Relaxed structures from a DFT study of the reaction Si (adatom) + Ga (top layer) → Si (top layer) + Ga (adatom) (incorporation of an adatom) on clean GaAs(110)

They can include metastable forms and reference structures, such as a clean host or a free molecule. Learned potentials proposed many of the starting structures, and made any amorphous part.

A slab (As30Ga30H12Si), relaxed in r2SCAN+rVV10 with the first 24 atoms held:
73
Lattice="11.9806 0 0 0 11.2954 0 0 0 25" pbc="T T F"
H 0 0.529 6.033
H 3.994 0.529 6.033
H 7.987 0.529 6.033
H 1.997 3.73 6
H 5.99 3.73 6
H 9.984 3.73 6
H 0 6.176 6.033
H 3.994 6.176 6.033
H 7.987 6.176 6.033
H 1.997 9.378 6
H 5.99 9.378 6
H 9.984 9.378 6
As 0 1.412 7.282
As 3.994 1.412 7.282
As 7.987 1.412 7.282
Ga 1.997 2.824 7.282
Ga 5.99 2.824 7.282
Ga 9.984 2.824 7.282
As 0 7.06 7.282
As 3.994 7.06 7.282
As 7.987 7.06 7.282
Ga 1.997 8.472 7.282
Ga 5.99 8.472 7.282
Ga 9.984 8.472 7.282
Ga 3.993 5.569 9.235
Ga 7.994 5.571 9.24
Ga 11.973 5.571 9.24
Ga 3.993 11.211 9.228
Ga 7.991 11.223 9.249
Ga 11.977 11.223 9.249
As 9.984 4.149 9.301
As 1.992 4.162 9.29
As 5.995 4.162 9.29
As 1.991 9.808 9.293
As 5.996 9.808 9.293
As 9.984 9.808 9.296
As 3.993 1.344 11.221
As 3.993 6.98 11.244
As 7.99 1.303 11.289
As 11.977 1.303 11.289
Ga 1.972 2.737 11.259
Ga 6.015 2.737 11.259
Ga 9.984 2.729 11.28
As 8.004 6.96 11.268
As 11.964 6.96 11.268
Ga 1.976 8.378 11.257
Ga 6.011 8.377 11.257
Ga 9.984 8.412 11.286
As 5.992 4.15 13.235
As 1.993 4.15 13.234
Ga 3.995 11.178 13.172
As 9.983 4.157 13.278
Ga 0.007 5.576 13.323
Ga 3.993 5.57 13.262
Ga 7.979 5.576 13.324
As 1.981 9.8 13.264
As 6.007 9.799 13.264
As 9.984 9.853 13.295
Ga 0.014 11.283 13.399
Ga 7.973 11.282 13.398
Ga 1.988 7.946 14.817
Ga 5.999 7.945 14.816
Ga 9.984 7.984 14.818
Ga 9.983 2.366 14.91
Ga 1.969 2.562 15.098
Ga 6.018 2.562 15.1
As 3.992 1.069 15.315
As 3.993 6.735 15.447
As 7.997 6.775 15.488
As 11.971 6.775 15.488
As 0.019 1.189 15.566
As 7.966 1.188 15.565
Si 3.994 3.347 16.289

A slab (As30Ga30H12Si), relaxed in r2SCAN+rVV10 with the first 24 atoms held:
73
Lattice="11.9806 0 0 0 11.2954 0 0 0 25" pbc="T T F"
H 0 0.529 6.033
H 3.994 0.529 6.033
H 7.987 0.529 6.033
H 1.997 3.73 6
H 5.99 3.73 6
H 9.984 3.73 6
H 0 6.176 6.033
H 3.994 6.176 6.033
H 7.987 6.176 6.033
H 1.997 9.378 6
H 5.99 9.378 6
H 9.984 9.378 6
As 0 1.412 7.282
As 3.994 1.412 7.282
As 7.987 1.412 7.282
Ga 1.997 2.824 7.282
Ga 5.99 2.824 7.282
Ga 9.984 2.824 7.282
As 0 7.06 7.282
As 3.994 7.06 7.282
As 7.987 7.06 7.282
Ga 1.997 8.472 7.282
Ga 5.99 8.472 7.282
Ga 9.984 8.472 7.282
Ga 0 5.562 9.237
Ga 3.999 5.558 9.227
Ga 7.982 5.557 9.227
Ga 0 11.233 9.234
Ga 3.993 11.225 9.246
Ga 7.987 11.225 9.246
As 5.99 4.132 9.34
As 2 4.152 9.295
As 9.981 4.152 9.295
As 1.988 9.823 9.28
As 5.99 9.82 9.286
As 9.993 9.823 9.28
As 3.97 7.016 11.196
As 8.01 7.016 11.196
Ga 1.961 8.402 11.24
Ga 10.019 8.403 11.24
As 0 1.309 11.264
As 3.979 1.285 11.299
As 8.001 1.285 11.299
Ga 1.993 2.727 11.265
Ga 5.99 2.667 11.324
Ga 9.987 2.727 11.265
As 0 6.94 11.265
Ga 5.99 8.401 11.25
Ga 3.961 5.631 13.198
Ga 8.02 5.632 13.198
As 1.982 9.798 13.249
As 9.998 9.799 13.249
As 2.007 4.151 13.259
As 9.974 4.152 13.259
As 5.991 4.259 13.257
Ga 0 5.558 13.334
As 5.99 9.791 13.271
Ga 0 11.238 13.333
Ga 3.986 11.209 13.368
Ga 7.994 11.21 13.368
Ga 1.946 7.948 14.807
Ga 5.991 7.932 14.809
Ga 10.035 7.949 14.806
Ga 2.023 2.316 14.852
Ga 9.956 2.316 14.851
Ga 5.988 2.371 15.382
As 3.994 6.724 15.432
As 7.989 6.724 15.433
As 3.947 1.036 15.527
As 8.03 1.038 15.527
As -0.001 1.155 15.479
As 0 6.73 15.514
Si 5.988 4.745 15.68

A slab (As30Ga30H12Si), relaxed in r2SCAN+rVV10 with the first 24 atoms held:
73
Lattice="11.9806 0 0 0 11.2954 0 0 0 25" pbc="T T F"
H 0 0.529 6.033
H 3.994 0.529 6.033
H 7.987 0.529 6.033
H 1.997 3.73 6
H 5.99 3.73 6
H 9.984 3.73 6
H 0 6.176 6.033
H 3.994 6.176 6.033
H 7.987 6.176 6.033
H 1.997 9.378 6
H 5.99 9.378 6
H 9.984 9.378 6
As 0 1.412 7.282
As 3.994 1.412 7.282
As 7.987 1.412 7.282
Ga 1.997 2.824 7.282
Ga 5.99 2.824 7.282
Ga 9.984 2.824 7.282
As 0 7.06 7.282
As 3.994 7.06 7.282
As 7.987 7.06 7.282
Ga 1.997 8.472 7.282
Ga 5.99 8.472 7.282
Ga 9.984 8.472 7.282
Ga 0 5.561 9.226
Ga 7.987 5.561 9.226
Ga 0.017 11.22 9.244
Ga 3.993 11.229 9.25
Ga 7.971 11.22 9.244
As 9.984 4.15 9.278
As 2.007 4.151 9.307
As 5.98 4.151 9.307
Ga 3.994 5.582 9.253
As 2.007 9.809 9.297
As 5.98 9.809 9.297
As 9.984 9.833 9.275
Ga 9.984 2.674 11.203
As 0.001 7.009 11.214
As 7.986 7.009 11.213
Ga 9.984 8.433 11.246
As 0.02 1.291 11.277
As 3.993 1.252 11.321
As 7.967 1.291 11.277
Ga 2.011 2.711 11.276
Ga 5.976 2.711 11.276
As 3.993 6.994 11.284
Ga 1.993 8.42 11.293
Ga 5.994 8.42 11.293
As 9.984 4.103 13.117
Ga 8.041 5.53 13.152
Ga 11.927 5.53 13.153
As 9.984 9.93 13.23
As 1.986 4.163 13.255
As 6.001 4.163 13.255
Ga 3.993 5.55 13.286
As 1.924 9.783 13.361
As 6.063 9.783 13.361
Ga 3.994 11.159 13.427
Ga 8.007 0.088 13.462
Ga 11.961 0.089 13.462
Ga 9.985 8.094 14.725
Ga 1.968 2.35 14.877
Ga 6.017 2.35 14.876
Ga 2.021 7.878 14.881
Ga 5.966 7.878 14.881
Ga 9.982 3.058 15.326
As 8.143 6.698 15.359
As 11.826 6.698 15.36
As 3.993 1.175 15.506
As 3.994 6.641 15.539
As 8.09 1.368 15.555
As 11.877 1.368 15.556
Si 9.982 5.247 16.709

A slab (As30Ga30H12Si), relaxed in r2SCAN+rVV10 with the first 24 atoms held:
73
Lattice="11.9806 0 0 0 11.2954 0 0 0 25" pbc="T T F"
H 0 0.529 6.033
H 3.994 0.529 6.033
H 7.987 0.529 6.033
H 1.997 3.73 6
H 5.99 3.73 6
H 9.984 3.73 6
H 0 6.176 6.033
H 3.994 6.176 6.033
H 7.987 6.176 6.033
H 1.997 9.378 6
H 5.99 9.378 6
H 9.984 9.378 6
As 0 1.412 7.282
As 3.994 1.412 7.282
As 7.987 1.412 7.282
Ga 1.997 2.824 7.282
Ga 5.99 2.824 7.282
Ga 9.984 2.824 7.282
As 0 7.06 7.282
As 3.994 7.06 7.282
As 7.987 7.06 7.282
Ga 1.997 8.472 7.282
Ga 5.99 8.472 7.282
Ga 9.984 8.472 7.282
Ga 3.99 5.567 9.229
Ga 7.996 5.571 9.241
Ga 11.974 5.58 9.247
Ga 3.99 11.209 9.22
Ga 7.997 11.219 9.244
As 1.989 4.162 9.295
As 5.994 4.163 9.29
As 9.987 4.153 9.3
As 1.989 9.808 9.292
As 5.997 9.812 9.288
As 9.985 9.801 9.304
Ga 11.975 11.224 9.253
As 3.987 1.314 11.217
Ga 6.002 2.7 11.228
As 3.996 6.998 11.227
As 0 1.302 11.294
As 7.997 1.302 11.277
Ga 1.985 2.727 11.26
Ga 9.99 2.731 11.275
As 7.997 6.954 11.276
As 11.965 6.974 11.279
Ga 1.975 8.397 11.27
Ga 6.019 8.388 11.253
Ga 9.974 8.421 11.312
As 5.981 4.096 13.216
Ga 3.994 5.555 13.2
Ga 4.005 11.236 13.242
As 2.001 4.13 13.251
As 9.99 4.169 13.266
Ga 0.023 5.572 13.32
Ga 7.97 5.555 13.325
As 1.997 9.823 13.278
As 6.003 9.815 13.253
As 9.969 9.883 13.326
Ga 0.016 0.003 13.419
Ga 7.945 0.028 13.408
Ga 1.958 7.957 14.808
Ga 6.061 7.965 14.796
Ga 9.99 7.987 14.817
Ga 9.962 2.398 14.916
Ga 2.076 2.549 15.148
Si 5.86 2.735 15.182
As 4.107 1.136 15.333
As 4.018 6.775 15.381
As 7.832 1.346 15.525
As 8.012 6.757 15.493
As 11.97 6.766 15.495
As 0.02 1.229 15.568
Ga 3.946 4.079 16.266

A slab (As30Ga30H12Si), relaxed in r2SCAN+rVV10 with the first 24 atoms held:
73
Lattice="11.9806 0 0 0 11.2954 0 0 0 25" pbc="T T F"
H 0 0.529 6.033
H 3.994 0.529 6.033
H 7.987 0.529 6.033
H 1.997 3.73 6
H 5.99 3.73 6
H 9.984 3.73 6
H 0 6.176 6.033
H 3.994 6.176 6.033
H 7.987 6.176 6.033
H 1.997 9.378 6
H 5.99 9.378 6
H 9.984 9.378 6
As 0 1.412 7.282
As 3.994 1.412 7.282
As 7.987 1.412 7.282
Ga 1.997 2.824 7.282
Ga 5.99 2.824 7.282
Ga 9.984 2.824 7.282
As 0 7.06 7.282
As 3.994 7.06 7.282
As 7.987 7.06 7.282
Ga 1.997 8.472 7.282
Ga 5.99 8.472 7.282
Ga 9.984 8.472 7.282
Ga 0 5.581 9.249
Ga 3.994 5.569 9.235
Ga 7.986 5.569 9.235
Ga 0 11.223 9.247
Ga 3.985 11.217 9.238
Ga 7.996 11.217 9.238
As 1.992 4.16 9.298
As 5.99 4.158 9.285
As 9.988 4.16 9.298
As 1.993 9.805 9.297
As 5.99 9.817 9.287
As 9.987 9.805 9.297
Ga 5.99 2.694 11.221
As 0 1.294 11.287
As 3.982 1.304 11.26
As 7.998 1.304 11.26
Ga 1.99 2.73 11.265
Ga 9.99 2.73 11.265
As 0 6.985 11.276
As 3.999 6.976 11.251
As 7.982 6.975 11.251
Ga 2.005 8.402 11.285
Ga 5.99 8.407 11.26
Ga 9.976 8.403 11.285
As 5.99 4.092 13.195
As 2 4.175 13.253
As 9.981 4.175 13.253
Ga 0 5.584 13.311
Ga 4.03 5.555 13.263
Ga 7.951 5.556 13.264
As 2.034 9.825 13.305
As 9.946 9.825 13.305
As 5.99 9.86 13.255
Ga 4.018 0.023 13.378
Ga 7.962 0.023 13.379
Ga 0 11.212 13.365
Ga 1.984 7.948 14.831
Ga 9.997 7.949 14.831
Ga 5.991 8.016 14.788
Ga 2.023 2.363 14.855
Ga 9.956 2.363 14.855
Si 5.99 2.895 15.258
As 4.039 6.757 15.437
As 7.943 6.757 15.437
As -0.001 1.168 15.493
As 4.129 1.326 15.464
As 7.85 1.327 15.465
As 0 6.746 15.506
Ga 5.988 4.968 17.016

A slab (As30Ga30H12Si), relaxed in r2SCAN+rVV10 with the first 24 atoms held:
73
Lattice="11.9806 0 0 0 11.2954 0 0 0 25" pbc="T T F"
H 0 0.529 6.033
H 3.994 0.529 6.033
H 7.987 0.529 6.033
H 1.997 3.73 6
H 5.99 3.73 6
H 9.984 3.73 6
H 0 6.176 6.033
H 3.994 6.176 6.033
H 7.987 6.176 6.033
H 1.997 9.378 6
H 5.99 9.378 6
H 9.984 9.378 6
As 0 1.412 7.282
As 3.994 1.412 7.282
As 7.987 1.412 7.282
Ga 1.997 2.824 7.282
Ga 5.99 2.824 7.282
Ga 9.984 2.824 7.282
As 0 7.06 7.282
As 3.994 7.06 7.282
As 7.987 7.06 7.282
Ga 1.997 8.472 7.282
Ga 5.99 8.472 7.282
Ga 9.984 8.472 7.282
Ga 0 5.576 9.245
Ga 3.994 5.57 9.24
Ga 7.986 5.57 9.24
Ga 0 11.222 9.244
Ga 3.992 11.218 9.236
Ga 7.989 11.218 9.236
As 1.996 4.161 9.295
As 5.99 4.158 9.293
As 9.985 4.161 9.294
As 1.996 9.808 9.294
As 5.99 9.808 9.292
As 9.985 9.808 9.294
As 0 1.316 11.273
As 3.99 1.313 11.256
As 7.99 1.313 11.256
Ga 1.996 2.739 11.266
Ga 5.99 2.718 11.252
Ga 9.985 2.738 11.266
As 0 6.972 11.268
As 3.991 6.963 11.265
As 7.99 6.963 11.265
Ga 1.998 8.394 11.269
Ga 5.99 8.377 11.255
Ga 9.983 8.394 11.27
As 5.991 4.152 13.224
As 1.999 4.181 13.258
As 9.982 4.181 13.258
Ga 0 5.599 13.327
Ga 4.006 5.596 13.33
Ga 7.975 5.596 13.33
As 2.007 9.831 13.27
As 5.99 9.797 13.257
As 9.974 9.831 13.27
Ga 0 11.239 13.335
Ga 4.023 11.24 13.309
Ga 7.958 11.24 13.309
Ga 1.999 7.983 14.819
Ga 5.99 7.97 14.834
Ga 9.982 7.983 14.819
Ga 2.008 2.375 14.859
Ga 9.974 2.375 14.86
Si 5.991 2.848 15.192
As 4.131 1.284 15.354
As 7.849 1.285 15.355
As 0 1.154 15.498
As 0 6.799 15.487
As 3.991 6.785 15.496
As 7.991 6.785 15.495
Ga 5.986 2.005 17.593

A slab (As30Ga30H12Si), relaxed in r2SCAN+rVV10 with the first 24 atoms held:
73
Lattice="11.9806 0 0 0 11.2954 0 0 0 25" pbc="T T F"
H 0 0.529 6.033
H 3.994 0.529 6.033
H 7.987 0.529 6.033
H 1.997 3.73 6
H 5.99 3.73 6
H 9.984 3.73 6
H 0 6.176 6.033
H 3.994 6.176 6.033
H 7.987 6.176 6.033
H 1.997 9.378 6
H 5.99 9.378 6
H 9.984 9.378 6
As 0 1.412 7.282
As 3.994 1.412 7.282
As 7.987 1.412 7.282
Ga 1.997 2.824 7.282
Ga 5.99 2.824 7.282
Ga 9.984 2.824 7.282
As 0 7.06 7.282
As 3.994 7.06 7.282
As 7.987 7.06 7.282
Ga 1.997 8.472 7.282
Ga 5.99 8.472 7.282
Ga 9.984 8.472 7.282
Ga 3.989 5.568 9.24
Ga 7.992 5.568 9.239
Ga 0 11.224 9.25
Ga 3.987 11.211 9.225
Ga 7.993 11.21 9.225
As 1.988 4.163 9.298
As 5.99 4.17 9.287
As 9.992 4.164 9.298
Ga 0 5.584 9.25
As 1.989 9.797 9.303
As 5.99 9.802 9.289
As 9.991 9.797 9.303
As 3.994 1.354 11.204
As 7.987 1.353 11.204
Ga 5.991 8.314 11.211
As 0 1.329 11.28
Ga 1.995 2.756 11.283
Ga 5.991 2.77 11.272
Ga 9.985 2.757 11.284
As 0 6.929 11.309
As 3.976 6.934 11.28
As 8.004 6.934 11.281
Ga 1.992 8.374 11.281
Ga 9.988 8.374 11.281
As 5.991 9.792 13.149
Ga 4.037 11.267 13.21
Ga 7.946 11.268 13.211
As 2.039 4.135 13.332
As 5.99 4.131 13.291
As 9.941 4.136 13.333
As 2.024 9.836 13.264
As 9.957 9.836 13.263
Ga 0 11.209 13.306
Ga 0 5.533 13.387
Ga 4.047 5.618 13.39
Ga 7.934 5.618 13.391
Ga 2.007 7.994 14.828
Ga 9.973 7.995 14.828
Ga 1.979 2.276 14.908
Ga 9.996 2.275 14.909
Ga 5.99 8.222 15.045
As 4.226 1.305 15.281
As 7.753 1.302 15.285
Si 5.991 3.017 15.438
As 11.979 1.026 15.539
As 0 6.821 15.491
As 4.012 6.863 15.526
As 7.968 6.864 15.526
Ga 5.978 10.712 16.091

A slab (As30Ga30H12Si), relaxed in r2SCAN+rVV10 with the first 24 atoms held:
73
Lattice="11.9806 0 0 0 11.2954 0 0 0 25" pbc="T T F"
H 0 0.529 6.033
H 3.994 0.529 6.033
H 7.987 0.529 6.033
H 1.997 3.73 6
H 5.99 3.73 6
H 9.984 3.73 6
H 0 6.176 6.033
H 3.994 6.176 6.033
H 7.987 6.176 6.033
H 1.997 9.378 6
H 5.99 9.378 6
H 9.984 9.378 6
As 0 1.412 7.282
As 3.994 1.412 7.282
As 7.987 1.412 7.282
Ga 1.997 2.824 7.282
Ga 5.99 2.824 7.282
Ga 9.984 2.824 7.282
As 0 7.06 7.282
As 3.994 7.06 7.282
As 7.987 7.06 7.282
Ga 1.997 8.472 7.282
Ga 5.99 8.472 7.282
Ga 9.984 8.472 7.282
Ga 0.006 5.579 9.247
Ga 3.985 5.571 9.241
Ga 7.99 5.566 9.229
Ga 3.984 11.219 9.244
Ga 7.991 11.209 9.222
As 1.993 4.152 9.3
As 5.986 4.163 9.29
As 9.991 4.161 9.295
As 1.996 9.801 9.304
As 5.984 9.812 9.288
As 9.991 9.808 9.293
Ga 0.005 11.224 9.253
As 7.994 1.314 11.218
Ga 5.979 2.7 11.229
As 7.985 6.997 11.228
As -0.001 1.301 11.294
As 3.983 1.302 11.277
Ga 1.991 2.73 11.275
Ga 9.996 2.728 11.262
As 0.016 6.973 11.279
As 3.984 6.954 11.276
Ga 2.007 8.421 11.312
Ga 5.962 8.389 11.253
Ga 10.006 8.397 11.271
As 6 4.095 13.216
Ga 7.987 5.553 13.2
Ga 7.975 11.238 13.246
As 9.98 4.128 13.252
As 1.991 4.168 13.265
Ga 4.011 5.553 13.324
Ga 11.958 5.57 13.319
As 5.977 9.815 13.254
As 9.983 9.823 13.28
As 2.011 9.883 13.325
Ga 4.035 0.029 13.409
Ga 11.964 0.003 13.421
Ga 1.99 7.986 14.815
Ga 5.92 7.964 14.795
Ga 10.024 7.955 14.809
Ga 2.02 2.399 14.917
Ga 9.905 2.553 15.154
Si 6.122 2.738 15.186
As 7.876 1.137 15.335
As 7.962 6.773 15.381
As 4.15 1.346 15.526
As 0.011 6.763 15.494
As 3.968 6.756 15.491
As 11.961 1.232 15.568
Ga 8.034 4.084 16.27

A slab (As30Ga30H12Si), relaxed in r2SCAN+rVV10 with the first 24 atoms held:
73
Lattice="11.9806 0 0 0 11.2954 0 0 0 25" pbc="T T F"
H 0 0.529 6.033
H 3.994 0.529 6.033
H 7.987 0.529 6.033
H 1.997 3.73 6
H 5.99 3.73 6
H 9.984 3.73 6
H 0 6.176 6.033
H 3.994 6.176 6.033
H 7.987 6.176 6.033
H 1.997 9.378 6
H 5.99 9.378 6
H 9.984 9.378 6
As 0 1.412 7.282
As 3.994 1.412 7.282
As 7.987 1.412 7.282
Ga 1.997 2.824 7.282
Ga 5.99 2.824 7.282
Ga 9.984 2.824 7.282
As 0 7.06 7.282
As 3.994 7.06 7.282
As 7.987 7.06 7.282
Ga 1.997 8.472 7.282
Ga 5.99 8.472 7.282
Ga 9.984 8.472 7.282
Ga 4.012 5.57 9.241
Ga 7.979 5.578 9.247
Ga 11.967 5.571 9.24
Ga 3.997 11.215 9.234
Ga 7.99 11.226 9.241
Ga 11.978 11.213 9.238
As 1.997 4.179 9.28
As 5.996 4.153 9.303
As 9.975 4.163 9.295
As 1.998 9.8 9.291
As 5.998 9.805 9.298
As 9.977 9.801 9.301
As 0.001 1.342 11.242
As 3.998 1.351 11.227
Ga 1.999 2.767 11.247
Ga 2.001 8.309 11.212
As 7.991 1.328 11.259
Ga 6.004 2.753 11.298
Ga 9.981 2.754 11.276
As 4.024 6.939 11.28
As 7.978 6.924 11.305
As 11.951 6.951 11.27
Ga 6.001 8.385 11.272
Ga 9.959 8.38 11.278
As 2.003 9.791 13.147
As 2.014 4.264 13.214
Ga 0.008 11.207 13.239
Ga 3.985 11.252 13.237
As 10.008 4.144 13.313
As 5.99 9.838 13.261
As 9.957 9.837 13.263
Ga 7.965 11.293 13.332
As 5.981 4.029 13.376
Ga 7.949 5.52 13.38
Ga 4.078 5.605 13.382
Ga 11.975 5.644 13.376
Ga 1.982 2.45 14.746
Ga 6.002 8.004 14.837
Ga 9.979 8 14.827
Ga 9.878 2.284 14.878
Ga 2.009 8.163 14.982
As 0.067 1.156 15.407
As 3.968 1.237 15.361
As 7.841 1.177 15.483
As 7.99 6.803 15.494
As 0.012 6.868 15.519
As 4 6.854 15.519
Si 6.024 2.852 15.551
Ga 2.214 10.651 16.078
